Relaxed point defects in Ir2Ge5 (C2/c)

Each is one defect in a periodic cell, named by the atoms that it adds and removes. Nearby atoms may have rearranged, and its site needn't be the most stable one. Unless it was free, the lattice is the bulk crystal's, which may come from another functional.

One interstitial B atom (BGe50Ir20), relaxed in r2SCAN with the lattice free:
71
Lattice="7.9033 3.1801 -5.981 6.3448 -9.4011 0.0139 3.0207 -6.2404 -11.9101" pbc="T T T"
Ge 10.517 -3.43 -16.416
Ir 15.18 -10.941 -15.599
Ge 11.331 -6.943 -15.102
B 13.321 -10.923 -14.905
Ge 8.967 -5.501 -14.722
Ir 11.395 -4.568 -14.315
Ir 11.462 -10.904 -14.211
Ge 9.696 -2.722 -13.46
Ge 9.781 -9.014 -13.408
Ge 12.286 -8.473 -13.303
Ge 5.905 -5.443 -13.291
Ge 13.439 -11.803 -12.876
Ir 8.149 -10.852 -12.56
Ir 14.524 -7.718 -12.555
Ir 8.129 -4.633 -12.495
Ge 10.582 -5.499 -12.097
Ge 10.54 -11.786 -11.986
Ge 8.198 -13.239 -11.843
Ge 8.193 -6.993 -11.751
Ge 14.655 -10.015 -11.68
Ir 10.653 -7.863 -11.314
Ir 4.245 -4.772 -11.283
Ge 6.489 -10.181 -10.552
Ge 12.883 -7.064 -10.542
Ge 6.462 -3.951 -10.464
Ge 8.993 -9.684 -10.44
Ge 11.555 -3.91 -10.375
Ge 9.041 -3.447 -10.425
Ge 11.484 -10.178 -10.277
Ge 5.139 -7.073 -10.326
Ir 7.361 -1.62 -9.56
Ir 7.353 -7.887 -9.544
Ge 9.826 -6.963 -9.111
Ge 3.442 -3.844 -9.075
Ge 9.817 -0.672 -9.147
Ge 7.431 -11.757 -8.804
Ge 13.795 -8.642 -8.79
Ge 7.46 -5.531 -8.767
Ir 9.915 -4.584 -8.354
Ir 9.849 -10.864 -8.322
Ge 5.714 -8.569 -7.573
Ge 12.137 -5.427 -7.623
Ge 8.236 -2.757 -7.489
Ge 5.722 -2.293 -7.539
Ge 10.814 -2.253 -7.45
Ge 8.221 -9.039 -7.441
Ge 10.739 -8.54 -7.359
Ge 4.36 -5.457 -7.34
Ir 12.969 -7.741 -6.586
Ir 6.607 -4.611 -6.573
Ge 8.967 -5.589 -6.22
Ge 9.083 0.79 -6.163
Ge 2.762 -2.391 -6.117
Ge 6.611 -6.993 -5.816
Ge 6.695 -0.705 -5.817
Ir 2.767 -4.773 -5.36
Ir 9.147 -1.571 -5.419
Ir 9.098 -7.886 -5.346
Ge 10.182 -3.802 -5.024
Ge 11.335 -7.132 -4.598
Ge 5.013 -3.927 -4.593
Ge 7.497 -9.746 -4.479
Ge 7.581 -3.481 -4.455
Ge 3.66 -0.815 -4.36
Ir 5.869 -7.921 -3.597
Ir 5.881 -1.636 -3.599
Ge 8.287 -7.028 -3.115
Ge 5.931 -5.539 -2.858
Ir 2.02 -1.497 -2.39
Ge 4.234 -2.31 -1.607
Ge 6.725 -9.101 -1.479

One interstitial Li atom (Ge50Ir20Li), relaxed in r2SCAN with the lattice free:
71
Lattice="7.8744 3.1376 -5.9443 6.3728 -9.4505 -0.01 3.0078 -6.3219 -11.9253" pbc="T T T"
Ge 10.472 -3.527 -16.441
Ir 15.194 -11.185 -15.553
Ge 11.188 -6.991 -15.296
Ge 8.868 -5.631 -14.784
Ir 11.278 -11.152 -14.385
Ir 11.309 -4.67 -14.34
Ge 13.545 -11.911 -13.627
Ge 9.968 -9.181 -13.504
Ge 9.707 -2.845 -13.441
Ge 5.892 -5.596 -13.327
Ge 12.311 -7.47 -13.189
Ir 8.116 -11.015 -12.577
Ir 8.105 -4.71 -12.569
Ir 14.606 -7.895 -12.546
Li 12.408 -9.863 -12.443
Ge 10.527 -11.955 -12.106
Ge 10.498 -5.562 -12.058
Ge 8.171 -13.393 -11.802
Ge 14.706 -10.249 -11.759
Ge 8.184 -7.103 -11.824
Ir 4.251 -4.875 -11.351
Ir 10.668 -7.967 -11.345
Ge 6.484 -10.365 -10.589
Ge 6.471 -4.04 -10.584
Ge 8.986 -9.778 -10.526
Ge 5.122 -7.197 -10.426
Ge 12.866 -7.202 -10.401
Ge 8.974 -3.517 -10.447
Ge 11.499 -4.029 -10.346
Ge 11.436 -10.397 -10.224
Ir 7.346 -7.992 -9.608
Ir 7.347 -1.714 -9.569
Ge 3.382 -3.931 -9.159
Ge 9.793 -7.076 -9.139
Ge 9.84 -0.796 -9.109
Ge 7.367 -11.95 -8.837
Ge 13.848 -8.823 -8.775
Ge 7.422 -5.611 -8.844
Ir 9.827 -11.012 -8.38
Ir 9.864 -4.704 -8.362
Ge 5.756 -8.294 -7.671
Ge 12.084 -5.522 -7.557
Ge 5.701 -2.401 -7.592
Ge 8.231 -9.168 -7.518
Ge 8.243 -2.875 -7.491
Ge 10.741 -8.663 -7.39
Ge 4.363 -5.47 -7.403
Ge 10.759 -2.389 -7.374
Ir 12.976 -7.859 -6.605
Ir 6.606 -4.694 -6.624
Ge 9.068 -5.631 -6.151
Ge 9.065 0.664 -6.168
Ge 2.793 -2.477 -6.129
Ge 6.63 -0.793 -5.882
Ge 6.713 -7.031 -5.756
Ir 9.117 -8.026 -5.419
Ir 2.774 -4.859 -5.401
Ir 9.116 -1.705 -5.405
Ge 11.33 -7.19 -4.626
Ge 4.98 -4.047 -4.588
Ge 7.503 -9.844 -4.5
Ge 7.476 -3.541 -4.518
Ge 9.946 -4.066 -4.354
Ge 3.647 -0.883 -4.395
Ir 5.836 -8.004 -3.613
Ir 5.872 -1.701 -3.618
Ge 8.315 -7.178 -3.177
Ge 5.867 -5.643 -2.853
Ir 2.041 -1.561 -2.402
Ge 4.31 -2.405 -1.638
Ge 6.742 -9.169 -1.533
